Relaxed surfaces of SiAs9Nd10O40 (I-4)

Miller indices refer to the conventional cell with roughly a = 16.3 Å, c = 6.4 Å. A slab's termination, or an adsorbate's site, needn't be the most stable one. Unless it was free, the lattice is the bulk crystal's, which may come from another functional.

A (120) slab with H added as an adsorbate (18 As, 1 H, 20 Nd, 80 O and 2 Si atoms, net moment 1 μB), relaxed in r2SCAN with the first 50 atoms held:
121
Lattice="6.4463 0 0 0 36.4398 0 0 0 21.7833" pbc="T T F"
O 0.459 3.613 6.371
O 1.15 7.298 6.481
O 0.465 10.936 6.506
O 1.15 14.597 6.533
O 1.15 36.367 6.52
O 0.467 18.249 6.561
O 1.149 21.909 6.59
O 0.447 25.558 6.598
O 0.447 32.735 6.56
O 0.968 29.142 6.745
O 2.743 2.337 7.567
As 1.614 3.619 7.559
O 2.742 4.901 7.554
O 5.316 5.999 7.637
O 5.317 1.242 7.662
Nd 4.884 3.62 7.729
As 6.445 7.279 7.676
O 5.313 8.558 7.674
O 2.74 9.648 7.685
As 1.609 10.929 7.707
O 2.74 12.21 7.698
O 5.319 13.305 7.703
As 0.004 14.585 7.732
O 5.32 15.866 7.728
O 2.743 16.961 7.736
O 2.707 31.459 7.726
O 2.742 34.025 7.719
O 5.315 35.123 7.73
As 0 36.401 7.715
Nd 3.166 7.272 7.814
Nd 4.89 10.93 7.834
As 1.612 18.241 7.761
O 2.743 19.522 7.753
O 5.32 20.615 7.763
As 0.004 21.897 7.791
O 5.32 23.176 7.789
O 2.743 24.279 7.765
As 1.596 25.541 7.794
O 2.708 26.844 7.751
As 1.595 32.763 7.757
Nd 3.169 14.584 7.862
Nd 4.893 18.24 7.89
Nd 3.171 21.896 7.917
Nd 4.888 25.563 7.943
Nd 4.887 32.74 7.905
Nd 3.168 36.409 7.85
O 5.376 27.886 8.004
O 5.377 30.417 7.985
Nd 3.211 29.153 8.098
Si 6.385 29.152 8.094
O 0.597 3.635 8.946
O 1.01 7.248 9.074
O 0.59 10.922 9.098
O 1.022 14.574 9.125
O 1.015 36.423 9.11
O 0.594 18.233 9.154
O 1.026 21.885 9.181
O 0.605 25.515 9.2
O 0.605 32.81 9.164
O 1.06 29.161 9.285
O 4.277 3.676 10.008
O 3.829 7.272 10.087
O 4.249 10.911 10.104
O 3.818 14.563 10.132
O 3.833 36.391 10.129
O 4.246 18.221 10.16
O 3.814 21.878 10.187
O 4.233 25.541 10.211
O 4.241 32.797 10.178
O 3.83 29.172 10.327
O 2.11 2.368 11.239
Si 3.155 3.618 11.199
Nd 6.442 3.653 11.169
O 2.15 4.888 11.334
Nd 1.671 7.212 11.346
Nd 1.665 0.068 11.364
Nd 6.396 10.891 11.368
Nd 1.671 14.548 11.395
Nd 6.392 18.207 11.423
Nd 6.397 32.827 11.437
As 4.838 0.049 11.517
O 5.973 1.323 11.501
O 5.937 5.952 11.544
As 4.825 7.252 11.492
O 5.971 8.515 11.511
O 2.098 9.612 11.497
As 3.228 10.891 11.495
O 2.1 12.175 11.525
O 5.967 13.271 11.533
As 4.836 14.551 11.525
Nd 1.668 21.863 11.452
Nd 6.39 25.522 11.471
O 5.966 15.833 11.55
O 2.096 16.928 11.559
As 3.227 18.207 11.553
O 2.097 19.489 11.58
O 5.964 20.586 11.586
As 4.833 21.866 11.579
O 5.964 23.148 11.603
O 2.09 24.239 11.615
As 3.223 25.516 11.61
O 2.095 26.799 11.646
Nd 1.664 29.175 11.553
O 2.097 31.559 11.618
As 3.23 32.836 11.576
O 2.108 34.124 11.584
O 5.954 35.206 11.612
O 5.968 27.898 11.731
As 4.841 29.181 11.724
O 5.971 30.462 11.715
O 4.197 3.457 12.524
O 3.704 0.228 12.728
O 3.677 7.247 12.691
O 4.375 10.881 12.695
O 3.69 14.545 12.725
O 4.373 18.2 12.752
O 3.688 21.859 12.78
O 4.373 25.5 12.804
O 4.38 32.859 12.772
O 3.686 29.191 12.913
H 4.062 2.599 12.952

A (120) slab with H added as an adsorbate (18 As, 1 H, 20 Nd, 80 O and 2 Si atoms, net moment 1 μB), relaxed in r2SCAN with the first 50 atoms held:
121
Lattice="6.4463 0 0 0 36.4398 0 0 0 21.7833" pbc="T T F"
O 0.459 3.613 6.371
O 1.15 7.298 6.481
O 0.465 10.936 6.506
O 1.15 14.597 6.533
O 1.15 36.367 6.52
O 0.467 18.249 6.561
O 1.149 21.909 6.59
O 0.447 25.558 6.598
O 0.447 32.735 6.56
O 0.968 29.142 6.745
O 2.743 2.337 7.567
As 1.614 3.619 7.559
O 2.742 4.901 7.554
O 5.316 5.999 7.637
O 5.317 1.242 7.662
Nd 4.884 3.62 7.729
As 6.445 7.279 7.676
O 5.313 8.558 7.674
O 2.74 9.648 7.685
As 1.609 10.929 7.707
O 2.74 12.21 7.698
O 5.319 13.305 7.703
As 0.004 14.585 7.732
O 5.32 15.866 7.728
O 2.743 16.961 7.736
O 2.707 31.459 7.726
O 2.742 34.025 7.719
O 5.315 35.123 7.73
As 0 36.401 7.715
Nd 3.166 7.272 7.814
Nd 4.89 10.93 7.834
As 1.612 18.241 7.761
O 2.743 19.522 7.753
O 5.32 20.615 7.763
As 0.004 21.897 7.791
O 5.32 23.176 7.789
O 2.743 24.279 7.765
As 1.596 25.541 7.794
O 2.708 26.844 7.751
As 1.595 32.763 7.757
Nd 3.169 14.584 7.862
Nd 4.893 18.24 7.89
Nd 3.171 21.896 7.917
Nd 4.888 25.563 7.943
Nd 4.887 32.74 7.905
Nd 3.168 36.409 7.85
O 5.376 27.886 8.004
O 5.377 30.417 7.985
Nd 3.211 29.153 8.098
Si 6.385 29.152 8.094
O 0.598 3.626 8.947
O 1.011 7.25 9.073
O 0.591 10.921 9.098
O 1.022 14.573 9.125
O 1.014 36.43 9.109
O 0.594 18.232 9.154
O 1.026 21.884 9.182
O 0.605 25.514 9.2
O 0.604 32.807 9.163
O 1.06 29.161 9.285
O 4.278 3.669 10.015
O 3.831 7.269 10.085
O 4.251 10.908 10.104
O 3.818 14.56 10.132
O 3.83 36.406 10.127
O 4.245 18.218 10.16
O 3.814 21.874 10.188
O 4.232 25.537 10.211
O 4.238 32.792 10.176
O 3.828 29.168 10.328
Nd 0.001 3.647 11.169
Si 3.158 3.62 11.205
O 2.119 2.367 11.273
O 2.144 4.886 11.319
Nd 1.672 7.209 11.343
Nd 1.662 0.06 11.366
Nd 6.397 10.887 11.368
Nd 1.671 14.545 11.395
Nd 6.392 18.203 11.423
Nd 6.394 32.823 11.435
As 4.831 0.041 11.521
O 5.967 1.317 11.524
O 5.942 5.951 11.535
As 4.827 7.247 11.489
O 5.971 8.512 11.514
O 2.101 9.609 11.496
As 3.229 10.889 11.495
O 2.099 12.172 11.525
O 5.967 13.267 11.533
As 4.836 14.547 11.525
Nd 1.667 21.858 11.452
Nd 6.389 25.517 11.471
O 5.967 15.829 11.551
O 2.097 16.924 11.558
As 3.227 18.204 11.553
O 2.096 19.485 11.581
O 5.963 20.581 11.586
As 4.833 21.862 11.58
O 5.963 23.143 11.604
O 2.09 24.234 11.614
As 3.222 25.512 11.61
O 2.093 26.794 11.647
Nd 1.662 29.17 11.554
O 2.095 31.553 11.621
As 3.227 32.831 11.574
O 2.103 34.116 11.576
O 5.951 35.199 11.597
O 5.966 27.892 11.73
As 4.839 29.174 11.726
O 5.968 30.456 11.718
O 4.21 3.509 12.528
O 3.692 0.177 12.729
O 3.679 7.236 12.688
O 4.375 10.88 12.696
O 3.691 14.541 12.725
O 4.373 18.195 12.753
O 3.688 21.854 12.78
O 4.372 25.495 12.805
O 4.377 32.856 12.77
O 3.683 29.182 12.914
H 4.035 2.731 13.071

A (120) slab (18 As, 20 Nd, 80 O and 2 Si atoms, net moment 2 μB), relaxed in r2SCAN with the first 50 atoms held:
120
Lattice="6.4463 0 0 0 36.4398 0 0 0 21.7833" pbc="T T F"
O 0.459 3.613 6.371
O 1.15 7.298 6.481
O 0.465 10.936 6.506
O 1.15 14.597 6.533
O 1.15 36.367 6.52
O 0.467 18.249 6.561
O 1.149 21.909 6.59
O 0.447 25.558 6.598
O 0.447 32.735 6.56
O 0.968 29.142 6.745
O 2.743 2.337 7.567
As 1.614 3.619 7.559
O 2.742 4.901 7.554
O 5.316 5.999 7.637
O 5.317 1.242 7.662
Nd 4.884 3.62 7.729
As 6.445 7.279 7.676
O 5.313 8.558 7.674
O 2.74 9.648 7.685
As 1.609 10.929 7.707
O 2.74 12.21 7.698
O 5.319 13.305 7.703
As 0.004 14.585 7.732
O 5.32 15.866 7.728
O 2.743 16.961 7.736
O 2.707 31.459 7.726
O 2.742 34.025 7.719
O 5.315 35.123 7.73
As 0 36.401 7.715
Nd 3.166 7.272 7.814
Nd 4.89 10.93 7.834
As 1.612 18.241 7.761
O 2.743 19.522 7.753
O 5.32 20.615 7.763
As 0.004 21.897 7.791
O 5.32 23.176 7.789
O 2.743 24.279 7.765
As 1.596 25.541 7.794
O 2.708 26.844 7.751
As 1.595 32.763 7.757
Nd 3.169 14.584 7.862
Nd 4.893 18.24 7.89
Nd 3.171 21.896 7.917
Nd 4.888 25.563 7.943
Nd 4.887 32.74 7.905
Nd 3.168 36.409 7.85
O 5.376 27.886 8.004
O 5.377 30.417 7.985
Nd 3.211 29.153 8.098
Si 6.385 29.152 8.094
O 0.604 3.627 8.956
O 1.013 0.005 9.111
O 1.009 7.253 9.075
O 0.59 10.92 9.099
O 1.022 14.572 9.125
O 0.594 18.231 9.153
O 1.026 21.882 9.181
O 0.604 25.513 9.2
O 0.603 32.804 9.161
O 1.06 29.16 9.285
O 4.281 3.633 9.999
O 3.829 7.277 10.086
O 4.25 10.913 10.104
O 3.817 14.563 10.131
O 3.825 36.433 10.121
O 4.245 18.221 10.16
O 3.813 21.876 10.187
O 4.232 25.539 10.21
O 4.236 32.79 10.172
O 3.827 29.17 10.328
Si 3.162 3.641 11.192
Nd 6.433 3.641 11.186
O 2.151 2.377 11.298
O 2.153 4.907 11.288
Nd 1.666 7.23 11.343
Nd 1.663 0.057 11.378
Nd 6.395 10.898 11.369
Nd 1.67 14.554 11.395
Nd 6.392 18.21 11.423
Nd 6.391 32.826 11.432
As 4.818 0.032 11.525
O 5.933 5.951 11.538
As 4.821 7.253 11.491
O 5.968 8.515 11.517
O 2.099 9.617 11.496
As 3.228 10.897 11.495
O 2.098 12.178 11.524
O 5.966 13.272 11.533
As 4.835 14.553 11.524
O 5.966 15.833 11.55
Nd 1.667 21.864 11.452
Nd 6.389 25.522 11.47
O 5.93 1.336 11.557
O 2.097 16.928 11.558
As 3.227 18.209 11.552
O 2.096 19.488 11.58
O 5.963 20.584 11.586
As 4.832 21.866 11.579
O 5.963 23.146 11.602
O 2.089 24.236 11.613
As 3.222 25.515 11.609
O 2.093 26.796 11.646
Nd 1.661 29.175 11.554
O 2.095 31.553 11.622
As 3.223 32.835 11.568
O 2.092 34.113 11.553
O 5.966 35.21 11.561
O 5.965 27.894 11.729
As 4.837 29.176 11.725
O 5.966 30.458 11.717
O 4.196 3.649 12.537
O 3.671 0.058 12.722
O 3.672 7.24 12.688
O 4.373 10.885 12.696
O 3.69 14.544 12.724
O 4.373 18.198 12.752
O 3.688 21.856 12.78
O 4.372 25.497 12.804
O 4.373 32.87 12.763
O 3.682 29.182 12.913
